Relaxed structures from a DFT study of these cases:
- solid C20H34Ge2N4 (SMILES CC[N]1[Ge][N](CC)c2cc3c(cc21)[N](CC(C)(C)C)[Ge][N]3CC(C)(C)C); molecular crystal, 4 formula units per primitive cell
- gaseous C20H34Ge2N4 (SMILES CC[N]1[Ge][N](CC)c2cc3c(cc21)[N](CC(C)(C)C)[Ge][N]3CC(C)(C)C); 4 formula units per primitive cell

They can include metastable forms, forms that only their symmetry keeps from distorting, and reference structures, such as a clean host or a free molecule. Many lattices were held, and may come from another functional.

The crystal (C20H34Ge2N4), relaxed in rev-vdW-DF2 with the lattice free:
{"group": "P2_1/c", "cell": {"a": 16.559, "b": 5.991, "c": 22.319, "beta": 102.3}, "sites": [["C", "4e", 0.0244, 0.6255, 0.6942], ["C", "4e", 0.0696, 0.5656, 0.5953], ["C", "4e", 0.084, 0.2428, 0.1732], ["C", "4e", 0.0883, 0.5103, 0.6641], ["C", "4e", 0.1113, 0.5395, 0.944], ["C", "4e", 0.1762, 0.6011, 0.6917], ["C", "4e", 0.1963, 0.1913, 0.9598], ["C", "4e", 0.1978, 0.0553, 0.4695], ["C", "4e", 0.2231, 0.0042, 0.5383], ["C", "4e", 0.2585, 0.1204, 0.278], ["C", "4e", 0.2627, 0.5599, 0.9386], ["C", "4e", 0.2826, 0.1291, 0.3434], ["C", "4e", 0.2877, 0.2181, 0.7422], ["C", "4e", 0.3371, 0.2042, 0.8719], ["C", "4e", 0.3413, 0.05, 0.7708], ["C", "4e", 0.3578, 0.6221, 0.1753], ["C", "4e", 0.3667, 0.0442, 0.836], ["C", "4e", 0.3971, 0.6809, 0.6493], ["C", "4e", 0.456, 0.6412, 0.4227], ["C", "4e", 0.4777, 0.1796, 0.5614], ["Ge", "4e", 0.189, 0.7441, 0.3184], ["Ge", "4e", 0.445, 0.6825, 0.7949], ["H", "4e", 0.0079, 0.5039, 0.5727], ["H", "4e", 0.0205, 0.1974, 0.6555], ["H", "4e", 0.0269, 0.6914, 0.1894], ["H", "4e", 0.0352, 0.5862, 0.7436], ["H", "4e", 0.0386, 0.069, 0.8269], ["H", "4e", 0.0662, 0.0321, 0.4687], ["H", "4e", 0.0709, 0.7475, 0.5876], ["H", "4e", 0.0904, 0.0014, 0.395], ["H", "4e", 0.1022, 0.2121, 0.7221], ["H", "4e", 0.1104, 0.7228, 0.949], ["H", "4e", 0.1154, 0.0126, 0.0725], ["H", "4e", 0.1252, 0.1674, 0.6484], ["H", "4e", 0.1481, 0.1148, 0.9805], ["H", "4e", 0.1743, 0.7159, 0.1846], ["H", "4e", 0.1793, 0.0802, 0.5632], ["H", "4e", 0.183, 0.1482, 0.9106], ["H", "4e", 0.2199, 0.5341, 0.6649], ["H", "4e", 0.2242, 0.6773, 0.047], ["H", "4e", 0.2561, 0.1151, 0.9815], ["H", "4e", 0.2625, 0.7394, 0.9502], ["H", "4e", 0.2688, 0.2224, 0.6923], ["H", "4e", 0.2852, 0.0714, 0.5578], ["H", "4e", 0.2903, 0.623, 0.1572], ["H", "4e", 0.3248, 0.0037, 0.4602], ["H", "4e", 0.3553, 0.1964, 0.9218], ["H", "4e", 0.3757, 0.5208, 0.6649], ["H", "4e", 0.3805, 0.6846, 0.5987], ["H", "4e", 0.3812, 0.036, 0.6592], ["H", "4e", 0.4064, 0.6726, 0.4482], ["H", "4e", 0.425, 0.2169, 0.5827], ["H", "4e", 0.4547, 0.1717, 0.5114], ["H", "4e", 0.4651, 0.6855, 0.6634], ["H", "4e", 0.4833, 0.023, 0.939], ["H", "4e", 0.498, 0.5134, 0.9227], ["N", "4e", 0.2074, 0.559, 0.7566], ["N", "4e", 0.2488, 0.5413, 0.8723], ["N", "4e", 0.3748, 0.6195, 0.2418], ["N", "4e", 0.4212, 0.6274, 0.3574]]}

A free molecule (20 C, 2 Ge, 34 H and 4 N atoms), relaxed in rev-vdW-DF2:
60
pbc="F F F"
H 0.006 -1.113 -2.497
H -1.972 0.41 1.848
H -1.545 -5.504 -2.021
H -1.384 -5.159 -3.76
H -2.902 -4.771 -2.915
H -5.139 -3.05 1.994
H -4.765 -2.557 3.663
H -3.769 -3.793 2.86
H 4.396 -0.086 -4.212
H 3.37 1.25 -4.791
H 2.719 -0.409 -4.719
H 3.534 1.763 -1.047
H 3.848 2.531 -2.625
H 4.866 1.176 -2.07
H 2.517 -0.623 -0.963
H 3.951 -1.127 -1.896
H 2.32 -1.534 -2.481
H 2.214 3.218 3.754
H 1.458 4.371 2.622
H 2.138 2.837 2.018
H 1.15 1.029 4.254
H 0.923 0.604 2.537
H -0.471 0.614 3.646
H -1.459 2.806 4.452
H -0.661 4.353 4.06
H 0.12 3.205 5.175
H -0.15 -3.448 -2.46
H -1.498 -2.717 -3.35
H -2.615 -1.55 2.952
H -3.977 -0.809 2.092
H 1.538 2.114 -3.401
H 0.839 0.493 -3.491
H -1.695 2.444 2.071
H -0.763 3.885 1.651
Ge -3.011 -3.654 -0.09
Ge 0.908 3.031 -0.649
C -0.422 -0.777 -1.555
C -1.542 0.085 0.903
C -1.331 -1.592 -0.87
C -1.894 -1.159 0.366
C -0.067 0.47 -1.021
C -0.633 0.905 0.22
N -1.769 -2.842 -1.27
N -2.77 -2.072 0.925
N 0.781 1.404 -1.597
N -0.219 2.173 0.599
C -1.806 -4.787 -2.814
C -4.319 -2.853 2.702
C 3.37 0.316 -4.204
C 3.837 1.568 -2.088
C 2.917 -0.755 -1.981
C 1.586 3.3 2.852
C 0.47 1.129 3.392
C -0.484 3.283 4.257
C -1.256 -3.401 -2.512
C -3.401 -1.75 2.197
C 1.46 1.154 -2.86
C -0.677 2.798 1.831
C 2.896 0.563 -2.765
C 0.234 2.611 3.078

A free molecule (20 C, 2 Ge, 34 H and 4 N atoms), relaxed in rev-vdW-DF2:
60
pbc="F F F"
H 1.352 0.963 -2.318
H 0.623 -2.491 1.238
H 2.894 2.496 -1.264
H 4.18 3.012 -2.388
H 4.597 2.411 -0.759
H 2.01 -1.694 3.048
H 3.761 -1.546 3.313
H 2.905 -3.027 3.827
H -0.412 3.554 -4.097
H -1.496 4.739 -3.327
H -2.179 3.413 -4.299
H -2.896 2.404 -0.725
H -3.642 2.715 -2.314
H -2.95 4.061 -1.371
H -0.313 2.546 -0.472
H -0.498 4.239 -1.004
H 0.651 3.166 -1.838
H -1.534 -0.674 4.051
H -0.908 -0.274 2.43
H -0.392 -1.773 3.245
H -3.07 -2.721 4.351
H -1.954 -3.751 3.421
H -3.659 -3.601 2.919
H -4.511 -1.4 1.921
H -3.405 -0.01 1.759
H -3.923 -0.549 3.373
H 3.416 0.745 -3.078
H 5.065 0.647 -2.448
H 2.486 -3.66 1.455
H 4.215 -3.38 1.696
H -2.148 1.107 -3.466
H -0.386 1.233 -3.406
H -1.321 -3.194 1.15
H -2.995 -2.906 0.664
Ge 4.824 -1.204 -0.181
Ge -2.852 -0.525 -1.095
C 1.19 0.212 -1.547
C 0.778 -1.742 0.463
C 2.286 -0.393 -0.92
C 2.078 -1.378 0.094
C -0.112 -0.157 -1.185
C -0.321 -1.145 -0.169
N 3.622 -0.161 -1.191
N 3.255 -1.9 0.599
N -1.291 0.314 -1.744
N -1.659 -1.432 0.053
C 3.914 2.278 -1.612
C 2.958 -2.25 3.048
C -1.381 3.674 -3.585
C -2.813 3.003 -1.646
C -0.338 3.206 -1.353
C -1.246 -1.098 3.076
C -2.8 -3.05 3.335
C -3.636 -0.898 2.368
C 4.021 0.852 -2.159
C 3.234 -2.877 1.679
C -1.3 1.325 -2.792
C -2.087 -2.405 1.047
C -1.453 2.8 -2.325
C -2.433 -1.845 2.456
